Relaxed crystal structures

Ir3S8 (R-3), relaxed in r2SCAN:
{"group": "R-3", "cell": {"a": 7.993, "c": 9.965}, "sites": [["Ir", "9d", 0.5, 0, 0.5], ["S", "6c", 0, 0, 0.129], ["S", "18f", 0.0207, 0.2641, 0.3678]]}

Ir3Se8 (R-3), relaxed in r2SCAN:
{"group": "R-3", "cell": {"a": 8.519, "c": 10.394}, "sites": [["Ir", "9d", 0.5, 0, 0.5], ["Se", "6c", 0, 0, 0.1264], ["Se", "18f", 0.0101, 0.2571, 0.3733]]}

Rh3S8 (R-3), relaxed in r2SCAN:
{"group": "R-3", "cell": {"a": 8.088, "c": 9.734}, "sites": [["Rh", "9d", 0.5, 0, 0.5], ["S", "6c", 0, 0, 0.1114], ["S", "18f", 0.0267, 0.2652, 0.3696]]}
